Relaxed structures from a DFT study of Co on Al's site in AlN (P63mc)

They can include metastable forms and reference structures, such as a clean host or a free molecule. Learned potentials proposed many of the starting structures, and made any amorphous part.

A periodic cell (Al149CoN150, charge +1, net moment 5 μB), relaxed in DD-r2SCAN (23.6% exact exchange):
300
Lattice="15.468 0 0 -7.734 13.3956 0 0 0 14.8518" pbc="T T T"
Al 0.008 1.792 0
Al 3.092 1.787 -0.001
Al 6.177 1.792 0
Al 9.25 1.801 0.01
Al 12.403 1.801 0.01
Al -1.545 4.469 -0.001
Al 1.546 4.465 -0.001
Al 4.638 4.465 -0.001
Al 7.73 4.469 -0.001
Al 10.826 4.469 0.001
Al -3.096 7.145 -0.001
Al -0.003 7.14 -0.001
Al 3.092 7.134 0
Al 6.187 7.14 -0.001
Al 9.28 7.145 -0.001
Al -4.642 9.823 -0.001
Al -1.551 9.822 0.001
Al 1.548 9.791 0.01
Al 4.637 9.791 0.01
Al 7.736 9.822 0.001
Al -6.184 12.504 -0.001
Al -3.099 12.504 -0.001
Al -0.029 12.521 0.01
Al 6.213 12.521 0.01
N -0.002 1.786 1.89
N 3.092 1.786 1.89
N 6.187 1.786 1.89
N 9.278 1.786 1.89
N 12.374 1.786 1.89
N -1.548 4.465 1.889
N 1.545 4.465 1.89
N 4.639 4.465 1.89
N 7.732 4.465 1.889
N 10.826 4.464 1.891
N -3.095 7.144 1.89
N -0.001 7.144 1.889
N 3.092 7.146 1.89
N 6.185 7.145 1.889
N 9.279 7.144 1.89
N -4.642 9.824 1.89
N -1.547 9.824 1.891
N 1.546 9.822 1.89
N 4.638 9.822 1.89
N 7.731 9.824 1.891
N -6.189 12.503 1.889
N -3.095 12.503 1.889
N -0.002 12.504 1.89
N 3.092 12.503 1.885
N 6.186 12.504 1.89
Al 1.547 0.894 2.476
Al 4.637 0.894 2.476
Al 7.726 0.897 2.484
Al 10.826 0.928 2.485
Al 13.926 0.897 2.484
Al 0 3.574 2.476
Al 3.092 3.572 2.476
Al 6.184 3.574 2.476
Al 9.277 3.581 2.479
Al 12.375 3.581 2.479
Al 1.545 6.249 2.476
Al 4.639 6.249 2.476
Al -1.549 6.252 2.476
Al 7.733 6.252 2.476
Al 10.826 6.253 2.476
Al -3.097 8.93 2.476
Al -0.008 8.924 2.479
Al 3.092 8.924 2.484
Al 6.192 8.924 2.479
Al 9.281 8.93 2.476
Al -4.642 11.609 2.476
Al -1.557 11.607 2.479
Al 1.515 11.592 2.485
Al 4.669 11.592 2.485
Al 7.741 11.607 2.479
N 1.545 0.893 4.366
N 4.639 0.893 4.366
N 7.733 0.893 4.369
N 10.826 0.889 4.362
N 13.919 0.893 4.369
N -0.002 3.572 4.366
N 3.092 3.572 4.366
N 6.186 3.572 4.366
N 9.28 3.571 4.367
N 12.373 3.571 4.367
N -1.548 6.251 4.366
N 1.545 6.252 4.366
N 4.639 6.252 4.366
N 7.732 6.251 4.366
N 10.826 6.251 4.366
N -3.094 8.931 4.366
N 0 8.932 4.367
N 3.092 8.931 4.369
N 6.185 8.932 4.367
N 9.279 8.931 4.366
N -4.642 11.61 4.366
N -1.546 11.61 4.367
N 1.549 11.612 4.362
N 4.636 11.612 4.362
N 7.731 11.61 4.367
Al 0.001 1.788 4.953
Al 3.092 1.787 4.951
Al 6.183 1.788 4.953
Al 9.276 1.788 4.956
Al 12.376 1.788 4.956
Al -1.547 4.466 4.952
Al 1.546 4.465 4.951
Al 4.639 4.465 4.951
Al 7.731 4.466 4.952
Al 10.826 4.467 4.953
Al -3.095 7.145 4.951
Al -0.001 7.143 4.952
Al 3.092 7.141 4.953
Al 6.186 7.143 4.952
Al 9.279 7.145 4.951
Al -4.642 9.824 4.951
Al -1.55 9.823 4.953
Al 1.545 9.82 4.956
Al 4.639 9.82 4.956
Al 7.734 9.823 4.953
Al -6.187 12.503 4.952
Al -3.096 12.503 4.952
Al -0.005 12.504 4.956
Al 3.092 12.503 4.961
Al 6.189 12.504 4.956
N -0.002 1.786 6.843
N 3.092 1.786 6.842
N 6.186 1.786 6.843
N 9.28 1.785 6.844
N 12.372 1.785 6.844
N -1.548 4.465 6.842
N 1.545 4.465 6.842
N 4.639 4.465 6.842
N 7.733 4.465 6.842
N 10.826 4.465 6.843
N -3.095 7.144 6.842
N -0.001 7.145 6.842
N 3.092 7.145 6.843
N 6.186 7.145 6.842
N 9.279 7.144 6.842
N -4.642 9.824 6.842
N -1.548 9.824 6.843
N 1.546 9.825 6.844
N 4.639 9.825 6.844
N 7.732 9.824 6.843
N -6.189 12.503 6.842
N -3.095 12.503 6.842
N 0 12.502 6.844
N 3.092 12.503 6.848
N 6.185 12.502 6.844
Al 1.546 0.893 7.426
Al 4.638 0.893 7.426
Al 7.731 0.894 7.427
Al 10.826 0.896 7.429
Al 13.921 0.894 7.427
Al -0.001 3.573 7.426
Al 3.092 3.572 7.425
Al 6.185 3.573 7.426
Al 9.279 3.575 7.427
Al 12.373 3.575 7.427
Al -1.549 6.252 7.426
Al 1.545 6.251 7.426
Al 4.639 6.251 7.426
Al 7.733 6.252 7.426
Al 10.826 6.253 7.426
Al -3.096 8.93 7.426
Al -0.003 8.929 7.427
Al 3.092 8.929 7.427
Al 6.188 8.929 7.427
Al 9.28 8.93 7.426
Al -4.642 11.609 7.426
Al -1.55 11.609 7.427
Al 1.543 11.608 7.429
Al 4.641 11.608 7.429
Al 7.735 11.609 7.427
N 1.546 0.893 9.317
N 4.639 0.893 9.317
N 7.732 0.893 9.319
N 10.826 0.895 9.322
N 13.92 0.893 9.319
N -0.001 3.573 9.317
N 3.092 3.572 9.317
N 6.186 3.573 9.317
N 9.279 3.573 9.319
N 12.373 3.573 9.319
N -1.548 6.252 9.317
N 1.545 6.251 9.317
N 4.639 6.251 9.317
N 7.733 6.252 9.317
N 10.826 6.252 9.317
N -3.095 8.931 9.317
N -0.002 8.93 9.319
N 3.092 8.93 9.319
N 6.186 8.93 9.319
N 9.279 8.931 9.317
N -4.642 11.61 9.317
N -1.549 11.61 9.319
N 1.544 11.609 9.322
N 4.64 11.609 9.322
N 7.733 11.61 9.319
Al 0.002 1.788 9.899
Al 3.092 1.787 9.9
Al 6.183 1.788 9.899
Al 9.276 1.79 9.897
Al 12.376 1.79 9.897
Al -1.547 4.467 9.9
Al 1.546 4.465 9.9
Al 4.638 4.465 9.9
Al 7.731 4.467 9.9
Al 10.826 4.468 9.9
Al -3.095 7.145 9.9
Al -0.002 7.143 9.9
Al 3.092 7.141 9.899
Al 6.186 7.143 9.9
Al 9.28 7.145 9.9
Al -4.642 9.823 9.9
Al -1.55 9.823 9.9
Al 1.544 9.819 9.897
Al 4.64 9.819 9.897
Al 7.734 9.823 9.9
Al -6.187 12.503 9.9
Al -3.097 12.503 9.9
Al -0.006 12.504 9.897
Al 3.092 12.503 9.885
Al 6.191 12.504 9.897
N -0.001 1.787 11.792
N 3.092 1.786 11.792
N 6.185 1.787 11.792
N 9.279 1.785 11.795
N 12.373 1.785 11.795
N -1.548 4.465 11.793
N 1.546 4.465 11.792
N 4.639 4.465 11.792
N 7.733 4.465 11.793
N 10.826 4.465 11.793
N -3.095 7.145 11.792
N -0.001 7.145 11.793
N 3.092 7.144 11.792
N 6.185 7.145 11.793
N 9.279 7.145 11.792
N -4.642 9.824 11.792
N -1.548 9.824 11.793
N 1.546 9.824 11.795
N 4.638 9.824 11.795
N 7.732 9.824 11.793
N -6.189 12.503 11.793
N -3.094 12.503 11.793
N -0.001 12.504 11.795
N 3.092 12.503 11.786
N 6.185 12.504 11.795
Al 10.826 0.893 12.336
Al 1.545 11.61 12.336
Al 4.639 11.61 12.336
Al 1.547 0.894 12.374
Al 4.637 0.894 12.374
Al 7.727 0.896 12.371
Al 13.925 0.896 12.371
Al 0 3.574 12.374
Al 3.092 3.572 12.374
Al 6.185 3.574 12.374
Al 9.279 3.577 12.372
Al 12.373 3.577 12.372
Al 1.545 6.25 12.374
Al 4.64 6.25 12.374
Al -1.549 6.252 12.373
Al 7.734 6.252 12.373
Al 10.826 6.253 12.374
Al -3.096 8.93 12.374
Al -0.005 8.928 12.372
Al 3.092 8.924 12.371
Al 6.189 8.928 12.372
Al 9.281 8.93 12.374
Al -4.642 11.609 12.373
Al -1.552 11.608 12.372
Al 7.736 11.608 12.372
N 1.546 0.892 14.266
N 4.639 0.892 14.266
N 7.73 0.895 14.266
N 10.826 0.898 14.264
N 13.922 0.895 14.266
N -0.002 3.573 14.266
N 3.092 3.572 14.266
N 6.187 3.573 14.266
N 9.281 3.569 14.267
N 12.371 3.569 14.267
N -1.549 6.252 14.266
N 1.545 6.252 14.266
N 4.64 6.252 14.266
N 7.734 6.252 14.266
N 10.826 6.251 14.267
N -3.094 8.931 14.267
N 0 8.934 14.267
N 3.092 8.928 14.266
N 6.184 8.934 14.267
N 9.279 8.931 14.267
N -4.642 11.608 14.266
N -1.544 11.61 14.267
N 1.542 11.608 14.264
N 4.643 11.608 14.264
N 7.729 11.61 14.267
Co 3.092 12.503 14.847

A periodic cell (Al149CoN150, net moment 4 μB), relaxed in DD-r2SCAN (23.6% exact exchange):
300
Lattice="15.468 0 0 -7.734 13.3956 0 0 0 14.8518" pbc="T T T"
Al 0.001 1.785 0
Al 3.093 1.785 0
Al 6.185 1.785 0
Al 9.268 1.799 0.007
Al 12.386 1.799 0.007
Al -1.545 4.469 0.001
Al 1.547 4.463 0
Al 4.639 4.463 0
Al 7.731 4.469 0.001
Al 10.827 4.467 0.001
Al -3.094 7.145 0
Al -0.001 7.14 0
Al 3.093 7.139 0
Al 6.187 7.14 0
Al 9.28 7.145 0
Al -4.641 9.823 -0.001
Al -1.547 9.822 -0.001
Al 1.544 9.809 0.003
Al 4.642 9.809 0.003
Al 7.732 9.822 -0.001
Al -6.187 12.502 0
Al -3.096 12.502 0
Al -0.005 12.502 0
Al 6.19 12.502 0
N -0.001 1.786 1.891
N 3.093 1.786 1.891
N 6.186 1.786 1.891
N 9.277 1.792 1.896
N 12.377 1.792 1.896
N -1.546 4.467 1.892
N 1.547 4.465 1.891
N 4.639 4.465 1.891
N 7.732 4.467 1.892
N 10.827 4.467 1.892
N -3.094 7.145 1.891
N 0 7.144 1.892
N 3.093 7.144 1.892
N 6.186 7.144 1.892
N 9.28 7.145 1.891
N -4.641 9.824 1.891
N -1.547 9.824 1.891
N 1.547 9.824 1.893
N 4.639 9.824 1.893
N 7.733 9.824 1.891
N -6.187 12.503 1.891
N -3.095 12.503 1.891
N -0.002 12.504 1.89
N 3.093 12.516 1.938
N 6.188 12.504 1.89
Al 1.546 0.893 2.475
Al 4.64 0.893 2.475
Al 7.733 0.894 2.477
Al 10.827 0.908 2.484
Al 13.921 0.894 2.477
Al 0 3.572 2.476
Al 3.093 3.572 2.476
Al 6.186 3.572 2.476
Al 9.279 3.578 2.478
Al 12.375 3.578 2.478
Al -1.547 6.253 2.476
Al 1.546 6.251 2.476
Al 4.639 6.251 2.476
Al 7.733 6.253 2.476
Al 10.827 6.253 2.476
Al -3.094 8.931 2.475
Al -0.001 8.93 2.476
Al 3.093 8.931 2.477
Al 6.187 8.93 2.476
Al 9.28 8.931 2.475
Al -4.641 11.61 2.475
Al -1.548 11.61 2.475
Al 1.541 11.611 2.477
Al 4.644 11.611 2.477
Al 7.734 11.61 2.475
N 1.546 0.893 4.366
N 4.64 0.893 4.366
N 7.733 0.894 4.368
N 10.827 0.9 4.374
N 13.921 0.894 4.368
N -0.001 3.573 4.367
N 3.093 3.572 4.367
N 6.186 3.573 4.367
N 9.28 3.575 4.369
N 12.374 3.575 4.369
N -1.547 6.252 4.367
N 1.546 6.251 4.367
N 4.64 6.251 4.367
N 7.733 6.252 4.367
N 10.827 6.253 4.367
N -3.094 8.931 4.366
N -0.001 8.93 4.367
N 3.093 8.93 4.368
N 6.187 8.93 4.367
N 9.28 8.931 4.366
N -4.641 11.61 4.366
N -1.548 11.61 4.366
N 1.543 11.609 4.37
N 4.642 11.609 4.37
N 7.734 11.61 4.366
Al 3.093 12.505 4.946
Al 0 1.787 4.951
Al 3.093 1.786 4.951
Al 6.186 1.787 4.951
Al 9.279 1.789 4.954
Al 12.375 1.789 4.954
Al -1.547 4.467 4.952
Al 1.546 4.465 4.951
Al 4.639 4.465 4.951
Al 7.732 4.467 4.952
Al 10.827 4.467 4.952
Al -3.094 7.145 4.951
Al 0 7.144 4.951
Al 3.093 7.144 4.95
Al 6.186 7.144 4.951
Al 9.28 7.145 4.951
Al -4.641 9.824 4.95
Al -1.548 9.824 4.95
Al 1.546 9.823 4.951
Al 4.64 9.823 4.951
Al 7.733 9.824 4.95
Al -6.188 12.503 4.95
Al -3.095 12.503 4.95
Al -0.002 12.503 4.952
Al 6.187 12.503 4.952
N 0 1.786 6.842
N 3.093 1.786 6.842
N 6.186 1.786 6.842
N 9.279 1.788 6.844
N 12.375 1.788 6.844
N -1.547 4.466 6.843
N 1.546 4.465 6.842
N 4.64 4.465 6.842
N 7.733 4.466 6.843
N 10.827 4.466 6.843
N -3.094 7.145 6.842
N -0.001 7.144 6.841
N 3.093 7.143 6.841
N 6.186 7.144 6.841
N 9.28 7.145 6.842
N -4.641 9.824 6.841
N -1.548 9.824 6.841
N 1.546 9.823 6.842
N 4.64 9.823 6.842
N 7.734 9.824 6.841
N -6.188 12.503 6.841
N -3.095 12.503 6.841
N -0.001 12.503 6.843
N 3.093 12.503 6.84
N 6.187 12.503 6.843
Al 1.546 0.893 7.426
Al 4.64 0.893 7.426
Al 7.733 0.894 7.426
Al 10.827 0.894 7.425
Al 13.921 0.894 7.426
Al 0 3.572 7.426
Al 3.093 3.572 7.426
Al 6.186 3.572 7.426
Al 9.28 3.574 7.427
Al 12.374 3.574 7.427
Al -1.547 6.252 7.426
Al 1.546 6.251 7.426
Al 4.64 6.251 7.426
Al 7.733 6.252 7.426
Al 10.827 6.252 7.427
Al -3.094 8.931 7.426
Al -0.001 8.93 7.425
Al 3.093 8.929 7.424
Al 6.187 8.93 7.425
Al 9.28 8.931 7.426
Al -4.641 11.61 7.425
Al -1.548 11.609 7.425
Al 1.547 11.61 7.424
Al 4.639 11.61 7.424
Al 7.734 11.609 7.425
N 1.546 0.893 9.317
N 4.64 0.893 9.317
N 7.733 0.894 9.316
N 10.827 0.894 9.317
N 13.921 0.894 9.316
N -0.001 3.572 9.317
N 3.093 3.572 9.317
N 6.186 3.572 9.317
N 9.28 3.573 9.318
N 12.374 3.573 9.318
N -1.548 6.251 9.317
N 1.546 6.25 9.316
N 4.64 6.25 9.316
N 7.734 6.251 9.317
N 10.827 6.252 9.318
N -3.094 8.93 9.317
N -0.002 8.929 9.315
N 3.093 8.928 9.313
N 6.188 8.929 9.315
N 9.28 8.93 9.317
N -4.641 11.609 9.317
N -1.548 11.609 9.316
N 1.546 11.609 9.316
N 4.64 11.609 9.316
N 7.734 11.609 9.316
Al 0 1.786 9.901
Al 3.093 1.786 9.901
Al 6.186 1.786 9.901
Al 9.279 1.787 9.9
Al 12.374 1.787 9.9
Al -1.547 4.465 9.901
Al 1.546 4.465 9.901
Al 4.64 4.465 9.901
Al 7.733 4.465 9.901
Al 10.827 4.466 9.902
Al -3.094 7.144 9.901
Al -0.001 7.144 9.9
Al 3.093 7.143 9.9
Al 6.186 7.144 9.9
Al 9.28 7.144 9.901
Al -4.641 9.823 9.901
Al -1.547 9.823 9.901
Al 1.546 9.82 9.896
Al 4.64 9.82 9.896
Al 7.733 9.823 9.901
Al -6.188 12.502 9.901
Al -3.094 12.502 9.901
Al -0.002 12.503 9.897
Al 3.093 12.503 9.899
Al 6.188 12.503 9.897
N -0.001 1.786 11.793
N 3.093 1.785 11.792
N 6.186 1.786 11.793
N 9.279 1.787 11.791
N 12.375 1.787 11.791
N -1.547 4.465 11.792
N 1.546 4.464 11.792
N 4.64 4.464 11.792
N 7.733 4.465 11.792
N 10.827 4.465 11.794
N -3.094 7.144 11.793
N -0.001 7.143 11.791
N 3.093 7.141 11.791
N 6.186 7.143 11.791
N 9.28 7.144 11.793
N -4.641 9.823 11.792
N -1.547 9.823 11.792
N 1.547 9.818 11.785
N 4.639 9.818 11.785
N 7.733 9.823 11.792
N -6.188 12.502 11.792
N -3.095 12.502 11.792
N -0.003 12.504 11.786
N 3.093 12.504 11.794
N 6.189 12.504 11.786
Al 1.546 0.892 12.376
Al 4.64 0.892 12.376
Al 7.733 0.892 12.375
Al 10.827 0.897 12.371
Al 13.92 0.892 12.375
Al -0.001 3.572 12.376
Al 3.093 3.571 12.376
Al 6.187 3.572 12.376
Al 9.279 3.573 12.377
Al 12.374 3.573 12.377
Al 1.546 6.25 12.376
Al 4.64 6.25 12.376
Al -1.547 6.251 12.376
Al 7.733 6.251 12.376
Al 10.827 6.252 12.377
Al -3.094 8.93 12.376
Al 0 8.928 12.376
Al 3.093 8.928 12.374
Al 6.186 8.928 12.376
Al 9.28 8.93 12.376
Al -4.641 11.609 12.376
Al -1.547 11.609 12.375
Al 1.542 11.604 12.362
Al 4.644 11.604 12.362
Al 7.733 11.609 12.375
N 1.51 11.573 14.244
N 4.675 11.573 14.244
N 1.547 0.892 14.267
N 4.639 0.892 14.267
N 7.733 0.892 14.268
N 10.827 0.95 14.267
N 13.921 0.892 14.268
N -0.001 3.571 14.268
N 3.093 3.571 14.268
N 6.186 3.571 14.268
N 9.276 3.58 14.269
N 12.378 3.58 14.269
N 1.546 6.248 14.268
N 4.64 6.248 14.268
N -1.548 6.252 14.267
N 7.734 6.252 14.267
N 10.827 6.253 14.268
N -3.094 8.931 14.268
N -0.004 8.922 14.267
N 3.093 8.923 14.267
N 6.19 8.922 14.267
N 9.28 8.931 14.268
N -4.641 11.609 14.267
N -1.551 11.609 14.267
N 7.737 11.609 14.267
Co 3.093 12.513 14.833

A periodic cell (Al149CoN150, charge -1, net moment 3 μB), relaxed in DD-r2SCAN (23.6% exact exchange):
300
Lattice="15.468 0 0 -7.734 13.3956 0 0 0 14.8518" pbc="T T T"
Al -0.005 1.784 0
Al 3.092 1.787 0.001
Al 6.189 1.784 0
Al -1.545 4.468 0.002
Al 1.546 4.465 0.001
Al 4.638 4.465 0.001
Al 7.73 4.468 0.002
Al -3.094 7.144 0
Al -0.002 7.14 0.002
Al 3.092 7.148 0
Al 6.187 7.14 0.002
Al 9.279 7.144 0
Al -4.642 9.825 0
Al -6.184 12.504 0.002
Al -3.099 12.504 0.002
Co 3.092 12.503 0.01
N 0 1.787 1.893
N 3.092 1.787 1.893
N 6.185 1.787 1.893
N 9.276 1.792 1.896
N 12.376 1.792 1.896
N -1.546 4.468 1.895
N 1.546 4.465 1.893
N 4.638 4.465 1.893
N 7.73 4.468 1.895
N 10.826 4.467 1.892
N -3.095 7.144 1.892
N -0.002 7.141 1.895
N 3.092 7.143 1.893
N 6.186 7.141 1.895
N 9.279 7.144 1.892
N -4.642 9.824 1.892
N -1.55 9.823 1.892
N 1.542 9.818 1.896
N 4.642 9.818 1.896
N 7.734 9.823 1.892
N -6.185 12.504 1.895
N -3.098 12.504 1.895
N -0.008 12.503 1.896
N 6.192 12.503 1.896
N 3.092 12.503 2.04
Al 1.544 0.893 2.475
Al 4.64 0.893 2.475
Al 7.738 0.89 2.472
Al 10.826 0.889 2.481
Al 13.915 0.89 2.472
Al -0.002 3.571 2.475
Al 3.092 3.572 2.476
Al 6.186 3.571 2.475
Al 9.279 3.571 2.473
Al 12.373 3.571 2.473
Al -1.548 6.251 2.476
Al 1.546 6.252 2.475
Al 4.638 6.252 2.475
Al 7.732 6.251 2.476
Al 10.826 6.25 2.474
Al -3.094 8.931 2.474
Al 0 8.931 2.474
Al 3.092 8.936 2.472
Al 6.184 8.931 2.474
Al 9.278 8.931 2.474
Al -4.642 11.61 2.476
Al -1.547 11.611 2.474
Al 1.549 11.612 2.481
Al 4.635 11.612 2.481
Al 7.731 11.611 2.474
N 1.547 0.894 4.367
N 4.638 0.894 4.367
N 7.731 0.894 4.369
N 10.826 0.913 4.384
N 13.921 0.894 4.369
N 0 3.573 4.367
N 3.092 3.572 4.368
N 6.185 3.573 4.367
N 9.277 3.578 4.367
N 12.375 3.578 4.367
N -1.549 6.252 4.368
N 1.545 6.25 4.367
N 4.639 6.25 4.367
N 7.733 6.252 4.368
N 10.826 6.253 4.366
N -3.096 8.93 4.366
N -0.005 8.926 4.368
N 3.092 8.929 4.368
N 6.189 8.926 4.367
N 9.281 8.93 4.366
N -4.642 11.609 4.368
N -1.554 11.609 4.367
N 1.528 11.6 4.384
N 4.656 11.6 4.384
N 7.738 11.609 4.367
Al -0.002 1.786 4.949
Al 6.187 1.786 4.949
Al -1.548 4.466 4.95
Al 7.732 4.466 4.95
Al 10.826 4.466 4.949
Al -0.002 7.144 4.95
Al 3.092 7.145 4.949
Al 6.186 7.144 4.95
Al -1.548 9.824 4.949
Al 7.733 9.824 4.949
Al -6.188 12.503 4.95
Al -3.096 12.503 4.95
Al 3.092 12.503 4.917
Al 3.092 1.786 4.951
Al 9.279 1.789 4.951
Al 12.373 1.789 4.951
Al 1.545 4.465 4.951
Al 4.639 4.465 4.951
Al -3.095 7.145 4.95
Al 9.28 7.145 4.95
Al -4.642 9.823 4.95
Al 1.543 9.822 4.951
Al 4.642 9.822 4.951
Al -0.004 12.501 4.951
Al 6.189 12.501 4.951
N 0.001 1.788 6.84
N 3.092 1.787 6.842
N 6.183 1.788 6.84
N 9.276 1.79 6.843
N 12.377 1.79 6.843
N -1.547 4.466 6.841
N 1.546 4.465 6.842
N 4.639 4.465 6.842
N 7.731 4.466 6.841
N 10.826 4.467 6.84
N -3.095 7.145 6.842
N -0.002 7.143 6.841
N 3.092 7.142 6.84
N 6.186 7.143 6.841
N 9.28 7.145 6.842
N -4.642 9.823 6.842
N -1.55 9.823 6.84
N 1.544 9.819 6.843
N 4.64 9.819 6.843
N 7.734 9.823 6.84
N -6.187 12.503 6.841
N -3.096 12.503 6.841
N -0.006 12.504 6.843
N 3.092 12.503 6.825
N 6.19 12.504 6.843
Al 1.545 0.893 7.426
Al 4.639 0.893 7.426
Al 7.731 0.894 7.423
Al 10.826 0.889 7.415
Al 13.921 0.894 7.423
Al -0.001 3.572 7.426
Al 3.092 3.572 7.427
Al 6.186 3.572 7.426
Al 9.279 3.573 7.425
Al 12.373 3.573 7.425
Al -1.548 6.251 7.426
Al 1.546 6.252 7.426
Al 4.639 6.252 7.426
Al 7.732 6.251 7.426
Al 10.826 6.251 7.427
Al -3.095 8.931 7.427
Al -0.002 8.93 7.425
Al 3.092 8.929 7.423
Al 6.186 8.93 7.425
Al 9.279 8.931 7.427
Al -4.642 11.61 7.426
Al -1.549 11.609 7.425
Al 1.549 11.612 7.415
Al 4.636 11.612 7.415
Al 7.733 11.609 7.425
N 1.546 0.893 9.316
N 4.639 0.893 9.316
N 7.73 0.895 9.31
N 10.826 0.893 9.307
N 13.923 0.895 9.31
N -0.001 3.573 9.316
N 3.092 3.572 9.317
N 6.185 3.573 9.316
N 9.28 3.575 9.313
N 12.373 3.575 9.314
N -1.548 6.252 9.317
N 1.545 6.251 9.316
N 4.639 6.251 9.316
N 7.733 6.252 9.317
N 10.826 6.252 9.318
N -3.095 8.93 9.318
N -0.004 8.929 9.313
N 3.092 8.927 9.31
N 6.188 8.929 9.313
N 9.28 8.93 9.318
N -4.642 11.609 9.317
N -1.551 11.608 9.313
N 1.546 11.61 9.307
N 4.638 11.61 9.307
N 7.735 11.608 9.313
Al -0.003 1.785 9.903
Al 3.092 1.786 9.903
Al 6.187 1.785 9.903
Al 9.28 1.785 9.896
Al 12.373 1.785 9.896
Al -1.549 4.465 9.902
Al 1.545 4.466 9.903
Al 4.64 4.466 9.903
Al 7.733 4.465 9.902
Al 10.826 4.464 9.904
Al -3.095 7.144 9.903
Al -0.001 7.146 9.902
Al 3.092 7.146 9.902
Al 6.186 7.146 9.902
Al 9.279 7.144 9.903
Al -4.642 9.824 9.903
Al -1.547 9.824 9.903
Al 1.547 9.825 9.896
Al 4.638 9.825 9.896
Al 7.731 9.824 9.903
Al -6.19 12.502 9.902
Al -3.094 12.502 9.902
Al 0 12.503 9.896
Al 3.092 12.503 9.906
Al 6.184 12.503 9.896
N 0.001 1.787 11.792
N 3.092 1.787 11.793
N 6.184 1.787 11.792
N 9.272 1.79 11.777
N 12.38 1.79 11.777
N -1.547 4.467 11.791
N 1.546 4.465 11.793
N 4.639 4.465 11.793
N 7.731 4.467 11.791
N 10.826 4.465 11.793
N -3.095 7.144 11.793
N -0.002 7.143 11.791
N 3.092 7.142 11.792
N 6.186 7.143 11.791
N 9.279 7.145 11.793
N -4.642 9.824 11.793
N -1.548 9.824 11.793
N 1.546 9.816 11.777
N 4.639 9.816 11.777
N 7.732 9.824 11.793
N -6.187 12.503 11.791
N -3.097 12.503 11.791
N -0.008 12.507 11.777
N 3.092 12.503 11.792
N 6.193 12.507 11.777
Al 1.544 0.893 12.378
Al 4.64 0.893 12.378
Al 7.737 0.891 12.376
Al 10.826 0.9 12.388
Al 13.915 0.891 12.376
Al -0.002 3.572 12.378
Al 3.092 3.572 12.378
Al 6.187 3.572 12.378
Al 9.278 3.568 12.38
Al 12.374 3.568 12.38
Al 10.826 6.25 12.379
Al -1.547 6.251 12.379
Al 1.546 6.253 12.378
Al 4.639 6.253 12.378
Al 7.732 6.251 12.379
Al -3.093 8.932 12.379
Al 0.003 8.932 12.38
Al 3.092 8.936 12.376
Al 6.181 8.932 12.38
Al 9.278 8.932 12.379
Al -4.642 11.611 12.379
Al -1.545 11.613 12.38
Al 1.539 11.606 12.388
Al 4.645 11.606 12.388
Al 7.729 11.613 12.38
N 10.826 1.016 14.23
N 1.439 11.548 14.23
N 4.746 11.548 14.23
N 1.548 0.896 14.269
N 4.637 0.896 14.269
N 7.729 0.896 14.267
N 13.924 0.896 14.267
N 0.002 3.573 14.269
N 3.092 3.572 14.269
N 6.183 3.573 14.269
N 9.267 3.591 14.269
N 12.385 3.591 14.269
N 1.546 6.248 14.269
N 4.638 6.248 14.269
N -1.548 6.251 14.269
N 7.732 6.251 14.269
N 10.826 6.254 14.269
N -3.097 8.93 14.269
N -0.011 8.911 14.269
N 3.092 8.926 14.267
N 6.196 8.911 14.269
N 9.281 8.929 14.269
N -4.642 11.61 14.269
N -1.571 11.611 14.269
N 7.755 11.611 14.269
Al 9.286 1.792 14.849
Al 12.366 1.792 14.849
Al 10.826 4.462 14.849
Al -1.545 9.825 14.849
Al 1.537 9.827 14.849
Al 4.648 9.827 14.849
Al 7.73 9.825 14.849
Al -0.003 12.494 14.849
Al 6.188 12.494 14.849
